Relaxed structures from a DFT study of interstitial H in amorphous Ga-Zn oxide (Ga:Zn = 5:1)

They can include metastable forms and reference structures, such as a clean host or a free molecule. Learned potentials proposed many of the starting structures, and made any amorphous part.

A periodic cell (Ga60HO102Zn12, charge +1), relaxed in HSE06:
175
Lattice="12.78 0 0 0 12.78 0 0 0 12.78" pbc="T T T"
O 12.113 0.075 0.014
Zn 9.473 3.886 0.155
O 12.128 5.369 0.232
Ga 0.997 6.136 0.339
Ga 9.955 8.694 0.276
O 1.793 4.479 0.524
O 6.786 5.224 0.454
O 10.804 10.369 0.622
O 5.004 2.184 0.735
Ga 7.186 9.259 0.665
O 8.239 2.422 0.796
O 8.358 7.817 0.818
O 10.985 2.703 0.896
Ga 0.078 3.441 0.925
O 0.683 9.443 0.935
O 2.321 12.575 0.908
Zn 4.909 4.301 1.287
Ga 8.046 12.347 1.337
Ga 0.629 0.171 1.401
Zn 4.068 0.544 1.515
O 9.569 5.287 1.509
Ga 7.985 6.155 1.451
Ga 6.608 2.206 1.62
Ga 4.586 7.528 1.572
O 10.968 8.211 1.83
O 7.813 10.604 1.858
O 1.296 6.745 2.05
O 9.562 0.273 2.084
O 6.12 8.401 2.081
O 0.801 1.914 2.16
Ga 9.678 2.153 2.201
O 3.359 8.809 2.21
Ga 11.776 9.909 2.217
O 6.787 0.516 2.302
O 4.349 5.901 2.251
Zn 10.844 6.395 2.332
Ga 1.535 8.574 2.28
O 12.485 11.83 2.543
O 12.645 4.327 2.666
O 6.03 3.489 2.784
O 4.566 11.972 2.952
O 3.803 1.803 3.246
Ga 1.38 5.322 3.233
O 7.324 6.203 3.18
Ga 10.943 12.512 3.264
O 8.735 3.278 3.408
O 0.318 9.192 3.491
Ga 8.594 10.413 3.502
O 10.39 10.715 3.481
O 11.032 1.628 3.586
Ga 2.053 1.95 3.601
Ga 6.767 7.924 3.811
Ga 12.246 2.949 3.89
O 2.766 4.31 3.867
Ga 7.107 4.522 3.902
Ga 6.002 12.719 3.946
Ga 3.874 9.067 4.001
O 8.473 8.697 4.111
Zn 4.195 5.747 4.207
O 10.724 6.564 4.311
Ga 3.324 12.024 4.298
Ga 4.864 2.761 4.434
O 1.791 0.26 4.464
O 7.594 11.704 4.491
O 3.254 7.436 4.584
O 5.566 9.358 4.56
O 2.684 10.319 4.636
O 6.364 1.622 4.798
O 0.982 2.734 4.89
O 5.483 4.465 4.992
O 0.838 5.631 4.982
Ga 9.418 3.57 5.064
Ga 9.865 7.964 5.129
Ga 0.932 9.822 5.091
O 11.208 3.884 5.21
H 9.403 12.444 5.209
Ga 11.858 5.607 5.362
O 8.143 4.811 5.503
O 6.295 7.225 5.504
O 10.334 12.502 5.474
O 4.609 12.591 5.486
Ga 2.105 4.156 5.72
O 0.054 11.236 5.811
O 3.663 2.615 6.001
O 11.219 8.884 5.983
Ga 0.854 0.072 6.106
O 9.046 2.147 6.155
O 1.157 8.343 6.225
Ga 7.505 11.355 6.303
Ga 7.233 1.641 6.449
Ga 2.705 7.237 6.39
Ga 5.621 8.812 6.423
O 3.276 5.481 6.467
Ga 7.452 6.201 6.508
Zn 10.965 10.767 6.527
O 8.917 7.376 6.638
O 8.941 10.287 6.638
Ga 10.469 1.131 6.712
Ga 3.907 0.936 6.788
O 12.325 1.317 6.805
Zn 4.963 4.405 6.998
O 6.026 10.563 6.992
O 11.842 6.224 7.1
Ga 12.387 7.996 7.126
O 3.951 8.445 7.108
O 7.271 0.045 7.32
O 2.258 0.112 7.275
O 6.25 2.783 7.387
O 1.319 4.015 7.422
Ga 8.489 8.855 7.706
O 6.298 5.709 7.86
Ga 0.069 2.726 7.959
O 6.747 8.354 7.984
O 11.724 11.373 8.319
O 4.524 0.291 8.423
O 9.914 0.919 8.422
O 11.233 3.559 8.429
Ga 5.725 11.628 8.503
Ga 11.196 5.383 8.607
O 1.821 10.328 8.628
O 2.023 7.494 8.675
Ga 3.234 9.022 8.742
O 12.109 8.582 8.814
Ga 2.588 3.725 8.867
O 4.406 3.768 8.881
Ga 2.853 11.978 8.896
Ga 5.932 7.094 9.032
O 1.417 2.291 9.125
O 9.662 6.312 9.078
Ga 6.19 3.028 9.179
Ga 0.098 10.227 9.172
O 4.23 10.65 9.225
O 9.15 9.34 9.311
Zn 9.643 2.652 9.364
O 7.989 3.748 9.391
Ga 11.015 12.649 9.411
Zn 10.493 8.084 9.808
O 4.545 8.012 9.853
O 12.264 5.913 10.036
Ga 1.28 6.512 9.975
O 6.954 11.379 9.972
Ga 8.408 5.373 10.082
O 12.177 0.944 10.282
O 2.148 4.91 10.259
O 6.823 6.322 10.502
Ga 8.614 10.614 10.531
O 2.044 12.553 10.453
O 6.325 1.973 10.647
Ga 1.27 1.447 10.759
O 10.175 11.666 10.757
O 12.758 10.266 11.055
O 9.77 2.049 11.214
O 2.891 2.309 11.335
O 9.651 4.995 11.393
Ga 4.501 8.919 11.475
Zn 7.946 1.59 11.642
Zn 4.688 1.691 11.618
Ga 11.169 5.991 11.607
O 1.297 7.316 11.721
O 10.796 7.774 11.671
O 2.883 9.762 11.683
Ga 6.151 11.67 11.651
Ga 2.779 4.044 11.799
Ga 11.415 1.641 11.946
Ga 5.721 5.907 11.946
Ga 1.17 9.187 12.004
Ga 11.493 11.296 12.044
Zn 2.885 11.748 12.021
O 0.262 2.551 12.054
O 4.466 4.615 12.118
O 8.527 9.717 12.092
O 4.66 12.541 12.086
O 5.833 9.926 12.279
O 7.629 12.541 12.364
O 4.758 7.412 12.523

A periodic cell (Ga60HO102Zn12, charge -1), relaxed in r2SCAN:
175
Lattice="12.78 0 0 0 12.78 0 0 0 12.78" pbc="T T T"
O 12.109 0.137 0.105
Zn 9.424 3.916 0.169
O 12.122 5.601 0.309
Ga 9.97 8.707 0.258
O 1.736 4.729 0.433
O 6.83 5.152 0.441
Ga 0.996 6.54 0.404
O 8.312 7.74 0.591
O 0.519 8.436 0.561
Ga 7.2 9.235 0.64
O 11.005 10.312 0.626
O 5.001 2.219 0.741
O 8.247 2.414 0.811
Ga 0.033 3.768 0.829
O 2.238 0.022 0.908
O 10.983 2.792 0.914
Zn 4.909 4.261 1.276
Ga 7.984 6.166 1.445
Ga 8.047 12.347 1.38
O 9.567 5.289 1.536
H 1.643 10.51 1.527
Ga 0.544 0.211 1.588
Zn 4.019 0.612 1.55
Ga 6.612 2.196 1.637
Ga 4.596 7.491 1.582
O 7.803 10.581 1.847
O 10.69 8.263 1.954
Ga 1.549 8.989 2.025
O 6.183 8.338 2.053
O 9.53 0.277 2.189
Ga 9.696 2.162 2.227
O 1.505 6.86 2.17
O 3.44 8.778 2.21
O 6.727 0.493 2.297
O 4.456 5.852 2.275
Zn 10.896 6.396 2.299
O 0.749 1.937 2.372
Ga 11.546 9.938 2.404
O 12.695 4.432 2.657
O 12.335 11.908 2.716
O 6.041 3.471 2.813
O 4.501 11.969 2.913
Ga 1.477 5.432 3.249
O 7.349 6.184 3.187
O 3.832 1.807 3.271
O 8.715 3.292 3.431
O 0.222 9.193 3.37
Ga 8.485 10.389 3.538
O 10.967 1.74 3.643
O 10.271 10.685 3.574
Ga 10.808 12.561 3.588
Ga 2.098 1.947 3.713
Ga 12.342 2.938 3.784
Ga 6.743 7.883 3.819
O 2.804 4.308 3.898
Ga 7.173 4.495 3.912
Ga 3.828 8.947 4.016
Ga 5.936 12.686 3.951
O 8.427 8.668 4.144
Zn 4.259 5.709 4.23
O 10.756 6.575 4.292
Ga 3.286 11.933 4.282
O 1.813 0.238 4.534
Ga 4.905 2.76 4.456
O 5.536 9.315 4.534
O 7.457 11.639 4.465
O 2.641 10.235 4.588
O 3.3 7.331 4.677
O 6.365 1.577 4.825
O 0.996 2.756 4.958
O 5.551 4.45 5.032
O 0.892 5.649 5.025
Ga 0.872 9.75 4.995
Ga 9.506 3.555 5.059
Ga 9.868 7.964 5.11
O 11.285 3.894 5.185
Ga 11.896 5.613 5.337
O 8.222 4.82 5.519
O 6.322 7.211 5.54
O 4.59 12.496 5.473
O 10.405 12.476 5.461
Ga 2.089 4.187 5.734
O 11.232 8.904 5.938
O 0.122 11.152 5.864
O 3.707 2.561 6.021
Ga 0.859 0.013 6.165
O 9.095 2.181 6.198
O 1.149 8.313 6.155
Ga 7.623 11.425 6.276
Ga 7.296 1.656 6.439
Ga 5.663 8.84 6.409
Zn 10.967 10.826 6.423
O 3.321 5.414 6.544
Ga 7.5 6.187 6.524
Ga 2.703 7.187 6.491
O 8.986 10.288 6.646
Ga 10.482 1.041 6.659
O 8.945 7.396 6.657
Ga 3.924 0.872 6.771
O 12.364 1.274 6.853
Zn 5.01 4.381 7.023
O 6.135 10.578 6.971
O 11.836 6.235 7.088
Ga 12.391 8.012 7.087
O 3.989 8.478 7.081
O 2.295 0.038 7.317
O 7.314 0.068 7.346
O 6.341 2.814 7.394
O 1.317 4.016 7.448
Ga 8.489 8.882 7.715
O 6.344 5.696 7.889
Ga 0.085 2.704 7.954
O 6.751 8.374 8.023
O 11.764 11.403 8.311
O 4.586 0.303 8.425
O 9.963 0.916 8.421
O 11.247 3.545 8.441
O 2.078 7.405 8.46
Ga 5.805 11.645 8.477
Ga 11.194 5.371 8.584
Ga 3.298 9.023 8.712
O 1.875 10.285 8.72
Ga 2.64 3.641 8.822
O 12.149 8.577 8.802
O 4.457 3.701 8.896
Ga 5.949 7.09 9.043
Ga 2.914 11.976 8.957
O 1.452 2.22 9.107
O 9.662 6.311 9.07
Ga 0.111 10.245 9.147
Ga 6.221 2.975 9.196
O 4.304 10.652 9.215
O 9.154 9.363 9.333
Zn 9.667 2.63 9.358
Ga 11.078 12.678 9.425
O 8.01 3.718 9.462
Ga 1.329 6.43 9.798
Zn 10.507 8.097 9.763
O 4.524 7.995 9.857
O 12.282 5.897 10
O 7 11.419 9.99
O 2.187 4.853 10.148
Ga 8.428 5.37 10.103
O 12.222 0.947 10.371
O 6.849 6.335 10.519
O 2.102 12.578 10.504
Ga 8.664 10.663 10.557
O 6.323 1.921 10.674
Ga 1.293 1.479 10.802
O 10.241 11.691 10.783
O 0.04 10.32 11.04
O 9.786 2.042 11.225
O 2.868 2.374 11.398
O 9.701 5.003 11.401
O 1.536 7.264 11.418
Ga 4.5 8.918 11.49
Zn 4.654 1.714 11.634
Ga 11.207 6.036 11.58
O 10.807 7.816 11.625
Zn 7.966 1.593 11.658
Ga 6.149 11.701 11.659
Ga 2.736 4.153 11.789
Ga 1.211 9.081 11.8
O 2.909 9.804 11.751
Ga 11.431 1.702 12.021
Ga 5.752 5.891 11.964
O 0.234 2.697 12.062
O 4.474 4.613 12.094
Ga 11.575 11.353 12.073
Zn 2.833 11.775 12.145
O 4.641 12.551 12.114
O 8.61 9.822 12.154
O 5.87 9.925 12.242
O 7.635 12.555 12.395
O 4.795 7.405 12.525

A periodic cell (Ga60HO102Zn12, charge -1), relaxed in HSE06:
175
Lattice="12.78 0 0 0 12.78 0 0 0 12.78" pbc="T T T"
O 12.107 0.136 0.113
Zn 9.418 3.937 0.191
Ga 9.969 8.724 0.249
O 12.119 5.607 0.275
O 1.724 4.745 0.396
O 6.821 5.17 0.438
Ga 0.989 6.548 0.39
O 8.308 7.758 0.598
O 0.526 8.434 0.555
Ga 7.198 9.246 0.643
O 11.023 10.315 0.61
O 5.001 2.213 0.754
O 8.237 2.421 0.809
Ga 0.009 3.811 0.78
O 2.238 0.004 0.919
O 10.968 2.8 0.905
Zn 4.915 4.263 1.275
Ga 7.96 6.187 1.443
Ga 8.043 12.351 1.381
O 9.548 5.32 1.542
H 1.652 10.497 1.516
Ga 0.546 0.195 1.592
Zn 3.994 0.635 1.58
Ga 6.611 2.192 1.647
Ga 4.6 7.493 1.579
O 7.8 10.587 1.847
O 10.68 8.299 1.947
Ga 1.544 8.976 2.026
O 6.181 8.342 2.057
O 9.526 0.28 2.183
Ga 9.691 2.16 2.219
O 1.49 6.849 2.16
O 3.433 8.759 2.22
O 6.735 0.495 2.307
O 4.455 5.857 2.265
Zn 10.823 6.451 2.334
O 0.757 1.872 2.431
Ga 11.549 9.965 2.397
O 12.72 4.389 2.619
O 12.325 11.897 2.712
O 6.042 3.469 2.816
O 4.5 11.989 2.933
Ga 1.46 5.414 3.225
O 7.334 6.189 3.185
O 3.819 1.822 3.292
O 8.71 3.292 3.418
O 0.223 9.206 3.366
Ga 8.484 10.39 3.533
O 10.96 1.738 3.629
O 10.261 10.698 3.562
Ga 10.803 12.566 3.581
Ga 2.093 1.914 3.763
Ga 12.353 2.916 3.756
Ga 6.744 7.89 3.823
O 2.791 4.328 3.909
Ga 7.165 4.498 3.907
Ga 3.827 8.936 4.017
Ga 5.943 12.685 3.957
O 8.427 8.674 4.147
Zn 4.246 5.699 4.216
O 10.734 6.593 4.311
Ga 3.301 11.918 4.309
Ga 4.906 2.748 4.478
O 5.529 9.307 4.54
O 7.454 11.628 4.468
O 1.834 0.22 4.589
O 2.645 10.225 4.585
O 3.316 7.33 4.693
O 6.367 1.57 4.831
O 0.99 2.771 4.96
Ga 9.498 3.547 5.042
O 5.544 4.445 5.028
O 0.86 5.649 4.993
Ga 0.879 9.741 4.992
O 11.271 3.898 5.143
Ga 9.852 7.976 5.137
Ga 11.874 5.609 5.329
O 8.218 4.818 5.507
O 6.334 7.222 5.542
O 4.605 12.481 5.489
O 10.432 12.477 5.459
Ga 2.054 4.223 5.72
O 11.227 8.902 5.946
O 0.142 11.131 5.884
O 3.729 2.533 6.033
O 9.103 2.173 6.182
O 1.147 8.302 6.15
Ga 0.867 12.767 6.205
Ga 7.624 11.418 6.276
Ga 7.306 1.652 6.441
Ga 5.661 8.837 6.41
Zn 10.974 10.825 6.43
Ga 7.494 6.18 6.518
Ga 2.712 7.194 6.498
O 3.298 5.415 6.555
O 8.982 10.279 6.646
Ga 10.493 1.041 6.652
O 8.932 7.395 6.671
Ga 3.935 0.853 6.784
O 12.376 1.268 6.858
Zn 5.001 4.372 7.017
O 6.15 10.566 6.984
O 11.83 6.235 7.077
Ga 12.391 8.009 7.08
O 3.991 8.482 7.086
O 2.307 0.03 7.345
O 7.331 0.063 7.335
O 6.36 2.811 7.397
O 1.314 4.01 7.439
Ga 8.473 8.886 7.72
Ga 0.088 2.704 7.947
O 6.335 5.701 7.878
O 6.745 8.368 8.026
O 11.778 11.408 8.318
O 4.601 0.28 8.428
O 9.986 0.921 8.412
O 11.259 3.551 8.436
O 2.084 7.413 8.465
Ga 5.809 11.625 8.486
Ga 11.205 5.373 8.578
Ga 3.301 9.019 8.717
O 1.884 10.282 8.737
Ga 2.637 3.651 8.807
O 12.149 8.586 8.787
O 4.454 3.684 8.881
Ga 5.95 7.084 9.041
Ga 2.928 11.967 8.974
O 1.445 2.24 9.111
O 9.676 6.301 9.082
Ga 0.119 10.243 9.147
Ga 6.227 2.979 9.191
O 4.309 10.64 9.221
O 9.146 9.361 9.332
Zn 9.677 2.631 9.357
Ga 11.085 12.682 9.425
O 8.018 3.723 9.452
Ga 1.335 6.438 9.8
Zn 10.51 8.103 9.752
O 4.531 7.993 9.859
O 12.286 5.906 9.992
O 7.008 11.415 9.992
O 2.2 4.864 10.132
Ga 8.432 5.365 10.102
O 12.235 0.927 10.386
O 6.843 6.316 10.51
O 2.116 12.586 10.508
Ga 8.671 10.662 10.556
O 6.326 1.949 10.679
Ga 1.299 1.482 10.795
O 10.25 11.684 10.772
O 0.05 10.321 11.038
O 9.795 2.018 11.213
O 2.865 2.38 11.399
O 9.694 5.003 11.406
O 1.531 7.277 11.413
Ga 4.507 8.919 11.487
Zn 4.657 1.714 11.642
Ga 11.193 6.045 11.559
O 10.785 7.817 11.619
Zn 7.969 1.594 11.661
Ga 6.158 11.698 11.659
Ga 2.739 4.159 11.773
Ga 1.221 9.09 11.804
O 2.918 9.8 11.753
Ga 11.431 1.696 12.024
Ga 5.745 5.894 11.958
O 0.227 2.692 12.067
O 4.47 4.621 12.095
Ga 11.585 11.36 12.062
Zn 2.849 11.78 12.148
O 4.653 12.55 12.087
O 8.611 9.832 12.156
O 5.876 9.924 12.238
O 7.632 12.556 12.401
O 4.804 7.412 12.525

A periodic cell (Ga60HO102Zn12, charge -1), relaxed in r2SCAN:
175
Lattice="12.78 0 0 0 12.78 0 0 0 12.78" pbc="T T T"
O 12.074 0.094 0.074
Zn 9.475 3.888 0.191
O 12.09 5.373 0.31
Ga 0.999 6.149 0.343
Ga 9.92 8.689 0.27
O 6.814 5.157 0.474
O 1.781 4.465 0.578
Ga 7.127 9.252 0.646
O 10.725 10.395 0.629
O 5.041 2.267 0.726
O 8.282 2.386 0.802
O 8.311 7.813 0.811
O 10.979 2.688 0.916
Ga 0.043 3.497 0.93
O 0.639 9.491 0.887
Zn 4.888 4.314 1.305
O 2.231 12.653 1.347
H 2.348 11.688 1.382
Ga 8.017 12.36 1.375
O 9.563 5.279 1.54
Ga 7.985 6.153 1.47
Ga 0.387 0.255 1.587
Zn 4.285 0.578 1.552
Ga 6.652 2.258 1.62
Ga 4.564 7.528 1.577
O 10.945 8.193 1.805
O 7.756 10.601 1.832
O 1.26 6.756 2.072
O 6.085 8.421 2.099
O 0.755 1.991 2.195
Ga 1.468 8.594 2.21
O 3.317 8.789 2.224
Ga 11.7 9.922 2.232
O 9.487 0.245 2.252
O 6.67 0.524 2.261
Ga 9.708 2.118 2.255
O 4.335 5.903 2.279
Zn 10.952 6.345 2.265
O 12.615 4.387 2.699
O 12.33 11.866 2.694
O 6.043 3.506 2.803
O 4.534 11.93 2.933
O 3.835 1.815 3.22
Ga 1.399 5.347 3.246
O 7.287 6.207 3.181
O 8.73 3.279 3.423
O 0.278 9.193 3.472
Ga 8.526 10.383 3.488
O 10.326 10.584 3.507
O 11.024 1.682 3.632
Ga 2.084 1.974 3.599
Ga 10.789 12.46 3.599
Ga 6.719 7.92 3.836
Ga 12.26 2.98 3.913
O 2.79 4.316 3.863
Ga 7.143 4.528 3.92
Ga 3.822 9.012 4.041
Ga 5.967 12.684 3.964
O 8.431 8.663 4.103
Zn 4.218 5.772 4.262
O 10.77 6.595 4.261
Ga 3.289 12.005 4.285
O 1.783 0.279 4.434
Ga 4.899 2.777 4.416
O 7.481 11.629 4.442
O 5.519 9.34 4.586
O 2.649 10.306 4.61
O 3.245 7.402 4.686
O 6.375 1.605 4.791
O 1.009 2.748 4.897
O 5.513 4.473 5.006
O 0.867 5.637 5.002
Ga 9.463 3.567 5.072
Ga 9.911 8.015 5.067
Ga 0.903 9.783 5.089
O 11.241 3.921 5.248
Ga 11.876 5.655 5.357
O 10.371 12.444 5.447
O 8.195 4.83 5.496
O 6.279 7.205 5.531
O 4.595 12.572 5.461
Ga 2.125 4.18 5.72
O 0.111 11.228 5.827
O 3.681 2.631 5.965
O 11.272 8.909 5.954
Ga 0.856 0.087 6.093
O 9.077 2.176 6.189
O 1.16 8.328 6.224
Ga 7.624 11.393 6.26
Ga 7.282 1.643 6.425
O 3.322 5.462 6.519
Ga 7.52 6.232 6.496
Ga 5.611 8.83 6.471
Zn 10.984 10.822 6.456
Ga 10.466 1.024 6.63
Ga 2.716 7.242 6.567
O 9.001 7.384 6.599
O 8.999 10.263 6.592
Ga 3.944 0.967 6.761
O 12.344 1.322 6.798
Zn 5.009 4.406 7
O 6.144 10.562 6.989
O 11.85 6.244 7.105
Ga 12.399 8.018 7.146
O 2.288 0.156 7.237
O 3.949 8.512 7.193
O 7.321 0.052 7.311
O 6.253 2.757 7.363
O 1.312 4.044 7.404
Ga 8.546 8.86 7.675
Ga 0.072 2.734 7.928
O 6.421 5.623 7.851
O 6.828 8.295 7.946
O 11.713 11.359 8.302
O 4.584 0.342 8.38
O 9.95 0.897 8.383
O 11.248 3.56 8.439
Ga 5.765 11.653 8.458
Ga 11.23 5.387 8.613
O 2.037 7.404 8.593
O 1.81 10.368 8.553
Ga 2.596 3.782 8.832
O 12.128 8.582 8.844
Ga 2.879 11.979 8.823
O 4.428 3.756 8.883
Ga 3.19 9.009 8.925
Ga 6.072 7.006 9.011
O 1.422 2.34 9.122
O 9.669 6.295 9.065
Ga 6.207 2.995 9.159
Ga 0.111 10.248 9.183
O 4.276 10.704 9.193
Zn 9.674 2.606 9.313
O 9.164 9.363 9.301
O 8.02 3.677 9.394
Ga 11.024 12.628 9.403
O 4.716 7.88 9.791
Zn 10.501 8.091 9.805
O 12.285 5.91 10.043
O 6.941 11.425 9.992
Ga 8.48 5.299 10.088
Ga 1.326 6.574 10.053
O 2.169 4.91 10.25
O 12.197 0.905 10.311
O 2.157 12.671 10.377
O 6.915 6.241 10.525
Ga 8.597 10.63 10.526
O 6.319 1.948 10.648
Ga 1.262 1.49 10.742
O 10.135 11.704 10.773
O 2.817 9.136 10.89
O 12.743 10.389 11.041
O 9.766 2.003 11.182
O 9.729 4.921 11.391
Ga 4.535 8.796 11.386
O 2.855 2.308 11.454
Zn 7.957 1.565 11.626
Zn 4.681 1.775 11.619
Ga 11.217 5.989 11.609
O 10.701 7.737 11.661
Ga 6.103 11.682 11.665
Ga 2.748 4.08 11.816
O 1.308 7.228 11.762
Ga 11.405 1.646 11.945
Ga 5.772 5.859 11.943
Zn 2.924 11.819 11.947
O 0.226 2.598 12.041
O 4.461 4.615 12.12
O 8.466 9.7 12.068
Ga 1.54 9.952 12.089
Ga 11.469 11.301 12.052
O 4.647 12.619 12.224
O 5.739 9.931 12.269
O 7.593 12.546 12.393
O 4.865 7.387 12.544

A periodic cell (Ga60HO102Zn12, charge -1), relaxed in HSE06:
175
Lattice="12.78 0 0 0 12.78 0 0 0 12.78" pbc="T T T"
O 12.058 0.091 0.079
Zn 9.487 3.906 0.213
O 12.093 5.355 0.289
Ga 0.992 6.134 0.346
Ga 9.923 8.691 0.266
O 6.809 5.177 0.476
O 1.776 4.455 0.564
O 10.741 10.387 0.615
O 5.053 2.269 0.734
Ga 7.13 9.262 0.651
O 8.28 2.394 0.802
O 8.31 7.827 0.815
O 10.976 2.689 0.913
Ga 0.043 3.49 0.922
O 0.648 9.477 0.879
Zn 4.898 4.321 1.308
H 2.337 11.696 1.333
Ga 8.016 12.365 1.38
O 2.222 12.657 1.359
O 9.551 5.304 1.547
Ga 7.972 6.171 1.471
Ga 0.382 0.253 1.58
Zn 4.27 0.596 1.56
Ga 6.659 2.259 1.631
Ga 4.574 7.533 1.58
O 10.944 8.207 1.803
O 7.759 10.608 1.835
O 1.257 6.747 2.069
O 6.089 8.428 2.107
O 0.75 1.981 2.196
Ga 1.466 8.584 2.202
O 3.313 8.77 2.234
Ga 11.701 9.929 2.227
O 9.485 0.25 2.252
O 6.681 0.529 2.271
Ga 9.709 2.117 2.251
O 4.348 5.912 2.281
Zn 10.911 6.377 2.297
O 12.619 4.374 2.687
O 12.323 11.868 2.686
O 6.048 3.505 2.806
O 4.535 11.952 2.934
O 3.82 1.837 3.223
Ga 1.379 5.342 3.246
O 7.282 6.215 3.183
O 8.73 3.279 3.413
O 0.287 9.202 3.464
Ga 8.526 10.386 3.488
O 10.32 10.594 3.492
O 11.025 1.683 3.623
Ga 2.069 1.958 3.6
Ga 10.787 12.463 3.591
Ga 6.721 7.928 3.842
Ga 12.256 2.982 3.906
O 2.78 4.341 3.872
Ga 7.13 4.537 3.919
Ga 3.818 9.006 4.044
Ga 5.969 12.685 3.965
O 8.431 8.671 4.113
Zn 4.204 5.772 4.258
O 10.758 6.606 4.282
Ga 3.29 12.002 4.28
O 1.788 0.276 4.448
Ga 4.893 2.771 4.427
O 7.474 11.62 4.446
O 5.509 9.331 4.594
O 2.651 10.306 4.601
O 3.251 7.407 4.705
O 6.367 1.6 4.796
O 1.007 2.759 4.882
O 5.505 4.471 5.002
O 0.843 5.632 4.996
Ga 9.45 3.563 5.061
Ga 9.895 8.018 5.092
Ga 0.912 9.777 5.084
O 11.225 3.926 5.228
Ga 11.86 5.652 5.363
O 10.394 12.444 5.441
O 8.188 4.83 5.486
O 6.287 7.214 5.534
O 4.593 12.566 5.453
Ga 2.114 4.196 5.713
O 0.125 11.215 5.833
O 3.691 2.616 5.97
O 11.261 8.906 5.962
Ga 0.858 0.074 6.102
O 9.08 2.167 6.171
O 1.156 8.324 6.225
Ga 7.617 11.387 6.262
Ga 7.286 1.638 6.423
O 3.307 5.465 6.527
Ga 7.511 6.227 6.494
Ga 5.603 8.827 6.476
Zn 10.988 10.821 6.458
Ga 10.473 1.025 6.618
Ga 2.719 7.248 6.578
O 8.985 7.382 6.613
O 8.99 10.259 6.6
Ga 3.943 0.951 6.754
O 12.352 1.323 6.788
Zn 5.002 4.399 6.998
O 6.147 10.555 7
O 11.845 6.247 7.105
Ga 12.396 8.02 7.144
O 2.291 0.147 7.239
O 3.949 8.51 7.208
O 7.334 0.05 7.299
O 6.276 2.761 7.365
O 1.322 4.024 7.396
Ga 8.53 8.862 7.68
O 6.411 5.631 7.847
Ga 0.075 2.732 7.919
O 6.819 8.293 7.948
O 11.719 11.361 8.306
O 4.589 0.317 8.364
O 9.971 0.904 8.372
O 11.261 3.567 8.434
Ga 5.758 11.632 8.47
Ga 11.238 5.388 8.615
O 2.037 7.407 8.604
O 1.812 10.366 8.569
Ga 2.598 3.771 8.828
O 12.121 8.592 8.834
Ga 2.881 11.973 8.821
O 4.427 3.736 8.871
Ga 3.185 9.006 8.942
Ga 6.071 7.005 9.013
O 1.408 2.348 9.123
O 9.68 6.284 9.076
Ga 6.218 2.999 9.154
Ga 0.112 10.248 9.187
O 4.271 10.698 9.204
Zn 9.684 2.608 9.311
O 9.149 9.349 9.307
O 8.029 3.684 9.388
Ga 11.026 12.629 9.4
O 4.725 7.88 9.801
Zn 10.502 8.088 9.805
O 12.289 5.913 10.042
O 6.942 11.42 9.998
Ga 8.484 5.296 10.093
Ga 1.334 6.563 10.057
O 2.178 4.903 10.238
O 12.203 0.885 10.32
O 2.171 12.685 10.363
O 6.91 6.226 10.519
Ga 8.598 10.624 10.526
O 6.327 1.97 10.648
Ga 1.267 1.491 10.736
O 10.137 11.693 10.759
O 2.821 9.126 10.905
O 12.749 10.396 11.04
O 9.776 1.987 11.171
O 2.864 2.317 11.435
O 9.726 4.921 11.398
Ga 4.539 8.797 11.389
Zn 7.963 1.569 11.631
Zn 4.692 1.782 11.625
Ga 11.217 5.985 11.603
O 10.692 7.727 11.662
Ga 6.114 11.682 11.673
Ga 2.752 4.082 11.809
O 1.322 7.196 11.764
Ga 11.407 1.638 11.941
Ga 5.769 5.866 11.942
Zn 2.944 11.832 11.925
O 0.231 2.573 12.049
Ga 11.471 11.303 12.041
O 4.456 4.632 12.127
O 8.468 9.707 12.073
Ga 1.547 9.969 12.096
O 4.664 12.624 12.216
O 5.747 9.933 12.267
O 7.596 12.548 12.4
O 4.88 7.398 12.55
